Relaxed point defects in Nd2O3 (P-3m1)

Each is one defect in a periodic cell, named by the atoms that it adds and removes. Nearby atoms may have rearranged, and its site needn't be the most stable one. Unless it was free, the lattice is the bulk crystal's, which may come from another functional.

One interstitial F atom (FNd24O36, charge +1), loosely relaxed in r2SCAN:
61
Lattice="7.7012 0 -6.03 -3.8506 6.6694 -6.03 3.8506 6.6694 6.03" pbc="T T T"
O 3.822 8.972 -8.287
O 1.975 5.632 -8.098
O 5.699 5.637 -8.089
Nd 3.834 4.364 -7.566
Nd 1.877 7.914 -7.638
Nd 5.771 7.914 -7.616
F 3.798 7.308 -6.229
O 5.902 3.254 -6.107
O 5.726 10.072 -6.081
O 0.002 6.726 -6.009
O 7.716 6.702 -5.996
O 3.827 5.102 -5.256
Nd 3.817 2.131 -4.67
Nd 7.693 2.253 -4.606
Nd 5.98 5.633 -4.568
Nd 7.72 8.902 -4.586
Nd -0.001 8.957 -4.565
Nd 5.791 12.257 -4.554
Nd -2.002 5.614 -4.543
Nd 1.701 5.665 -4.54
Nd 3.843 9.03 -4.525
O 5.755 1.128 -3.951
O 3.822 4.373 -3.981
O 5.744 7.828 -3.972
O -0.107 4.476 -3.885
O 7.785 4.47 -3.932
O -1.915 7.827 -3.927
O 1.933 7.838 -3.932
O 7.682 11.113 -3.931
O 3.877 11.204 -3.86
O 3.825 2.342 -2.267
O 0.039 2.26 -2.178
O 1.896 5.601 -2.187
O 5.77 5.571 -2.226
O 9.648 5.597 -2.16
O 0.012 8.941 -2.165
O 3.827 8.943 -2.177
O 7.696 8.865 -2.175
O 1.947 12.281 -2.133
Nd 5.727 7.797 -1.555
Nd 1.947 1.172 -1.536
Nd -0.036 4.469 -1.511
Nd 3.833 4.523 -1.458
Nd 7.722 4.497 -1.53
Nd 1.928 7.833 -1.526
Nd 9.673 7.812 -1.545
Nd 0.024 11.169 -1.51
Nd 3.86 11.153 -1.49
O 3.852 6.663 -0.067
O 5.66 9.879 -0.06
O 0.015 0.021 -0.007
O 2 3.394 -0.043
O 5.744 3.417 -0.032
O 7.674 6.679 -0.012
O 1.911 10.029 -0.035
Nd 1.978 5.603 1.479
Nd 5.79 5.585 1.486
Nd 3.861 8.931 1.457
O 3.879 4.489 2.137
O 1.942 7.821 2.101
O 5.77 7.786 2.112

One interstitial F atom (FNd24O36, atomic moments summing to 0.9 μB), loosely relaxed in r2SCAN:
61
Lattice="7.7012 0 -6.03 -3.8506 6.6694 -6.03 3.8506 6.6694 6.03" pbc="T T T"
O 3.849 8.965 -8.299
O 1.989 5.636 -8.171
O 5.707 5.615 -8.182
Nd 3.84 4.361 -7.701
Nd 1.901 7.887 -7.615
Nd 5.803 7.881 -7.625
F 3.866 7.369 -6.199
O 5.943 3.186 -6.13
O 5.726 10.048 -6.098
O 0.035 6.674 -6.023
O 7.613 6.751 -6.044
O 3.818 4.965 -5.553
Nd 3.837 2.33 -4.607
Nd 7.701 2.258 -4.613
Nd -1.946 5.589 -4.584
Nd 0.031 8.927 -4.574
Nd 7.668 8.869 -4.617
Nd 5.779 12.322 -4.584
Nd 1.843 5.582 -4.468
Nd 5.8 5.603 -4.496
Nd 3.839 9.065 -4.519
O 7.682 11.117 -4.06
O 7.709 4.498 -3.951
O -1.89 7.81 -3.956
O 5.73 1.187 -3.931
O -0.057 4.471 -3.881
O 1.959 7.798 -3.928
O 5.702 7.812 -3.937
O 3.881 11.242 -3.866
O 3.82 4.431 -3.635
O 0.026 2.245 -2.198
O 9.648 5.574 -2.187
O 7.679 8.845 -2.224
O 0.027 8.954 -2.196
O 3.816 8.965 -2.183
O 3.842 2.29 -2.125
O 1.878 5.603 -2.075
O 5.778 5.582 -2.124
O 1.935 12.286 -2.142
Nd 1.935 1.172 -1.526
Nd -0.058 4.459 -1.502
Nd 7.716 4.485 -1.538
Nd 1.934 7.838 -1.515
Nd 5.723 7.814 -1.521
Nd 9.649 7.811 -1.544
Nd 0.025 11.169 -1.521
Nd 3.879 11.176 -1.48
Nd 3.835 4.508 -1.36
O 5.576 9.847 -0.062
O 1.937 10.033 -0.061
O -0.01 0.048 -0.032
O 1.941 3.366 -0.007
O 5.798 3.392 0.003
O 3.86 6.724 -0.027
O 7.722 6.7 -0.019
Nd 1.936 5.586 1.474
Nd 5.812 5.641 1.492
Nd 3.854 8.918 1.456
O 3.88 4.495 2.085
O 1.907 7.8 2.073
O 5.82 7.839 2.121

One interstitial F atom (FNd48O72, charge -1), relaxed in r2SCAN:
121
Lattice="-11.5517 -6.6694 0 0 -13.3388 0 -7.7012 0 12.0599" pbc="T T T"
O -7.702 -6.669 0.011
Nd -11.61 -17.75 1.481
Nd -9.625 -14.468 1.492
Nd -5.774 -14.467 1.489
Nd -7.704 -11.185 1.481
Nd -11.539 -11.108 1.491
Nd -3.865 -11.111 1.489
Nd -1.94 -7.775 1.492
Nd -3.79 -4.416 1.481
Nd -1.913 -1.104 1.489
Nd -9.577 -7.752 1.56
Nd -5.827 -7.753 1.561
Nd -7.701 -4.506 1.561
O -7.699 -15.569 2.13
O -11.559 -15.546 2.145
O -9.638 -12.243 2.145
O -5.769 -12.242 2.14
O -1.941 -12.228 2.14
O -7.702 -9.017 2.082
O -11.548 -8.889 2.129
O -3.857 -8.893 2.13
O -1.907 -5.562 2.145
O -9.734 -5.497 2.085
O -5.669 -5.497 2.084
O -3.842 -2.212 2.14
F -7.702 -6.671 3.011
O -11.548 -17.787 3.903
O -13.463 -14.452 3.892
O -9.634 -14.439 3.892
O -5.765 -14.438 3.887
O -11.561 -11.13 3.892
O -7.705 -11.112 3.903
O -3.845 -11.134 3.888
O -13.496 -7.78 3.887
O -9.734 -7.843 3.949
O -5.672 -7.844 3.949
O -3.855 -4.452 3.903
O -7.702 -4.326 3.95
Nd -13.464 -18.905 4.54
Nd -11.539 -15.569 4.543
Nd -13.49 -12.237 4.543
Nd -9.629 -12.214 4.543
Nd -5.779 -12.213 4.54
Nd -7.703 -8.836 4.472
Nd -9.578 -5.587 4.473
Nd -5.826 -5.588 4.473
Nd -3.865 -2.234 4.54
Nd -7.699 -15.496 4.551
Nd -11.613 -8.925 4.551
Nd -3.795 -8.93 4.551
O -13.465 -16.69 6.039
O -11.552 -13.34 6.045
O -7.695 -13.322 6.039
O -13.498 -10.009 6.039
O -7.702 -6.671 6.022
O -9.645 -16.644 6.056
O -15.368 -13.34 6.056
O -9.646 -10.036 6.056
O -5.763 -10.04 6.051
O -15.403 -6.671 6.054
O -11.59 -6.666 6.051
O -5.754 -3.306 6.051
Nd -15.406 -17.798 7.548
Nd -9.63 -14.454 7.532
Nd -13.477 -14.449 7.531
Nd -15.407 -11.115 7.516
Nd -11.549 -11.119 7.531
Nd -7.697 -11.115 7.516
Nd -13.486 -7.774 7.548
Nd -9.636 -7.789 7.501
Nd -5.766 -7.787 7.501
Nd -11.552 -4.453 7.516
Nd -7.703 -4.436 7.501
Nd -5.765 -1.11 7.548
O -15.399 -15.573 8.171
O -11.556 -15.564 8.176
O -13.477 -12.226 8.176
O -9.624 -12.231 8.175
O -5.779 -12.23 8.197
O -15.401 -8.896 8.197
O -11.563 -8.893 8.172
O -7.7 -8.888 8.152
O -13.478 -5.557 8.197
O -9.623 -5.564 8.151
O -5.783 -5.561 8.151
O -7.696 -2.216 8.172
O -15.405 -17.792 9.941
O -17.326 -14.451 9.895
O -9.628 -14.455 9.916
O -13.48 -14.45 9.916
O -15.409 -11.126 9.92
O -11.549 -11.116 9.915
O -7.707 -11.108 9.921
O -17.322 -7.781 9.942
O -13.483 -7.777 9.941
O -9.628 -7.785 9.895
O -11.542 -4.448 9.921
O -7.704 -4.446 9.895
Nd -17.34 -12.232 10.545
Nd -7.699 -8.882 10.545
Nd -9.62 -5.567 10.545
Nd -17.339 -18.893 10.592
Nd -15.408 -15.565 10.576
Nd -11.555 -15.561 10.561
Nd -13.475 -12.227 10.561
Nd -9.628 -12.231 10.561
Nd -15.402 -8.907 10.592
Nd -11.553 -8.889 10.576
Nd -13.469 -5.552 10.592
Nd -7.698 -2.227 10.577
O -17.343 -16.64 12.041
O -13.459 -16.643 12.036
O -11.552 -13.34 12.046
O -7.738 -13.339 12.036
O -17.351 -10.037 12.04
O -13.459 -10.038 12.035
O -11.514 -6.675 12.041
O -7.702 -6.67 12.037
O -15.409 -13.359 12.054
O -9.641 -9.99 12.054
O -9.607 -3.332 12.054
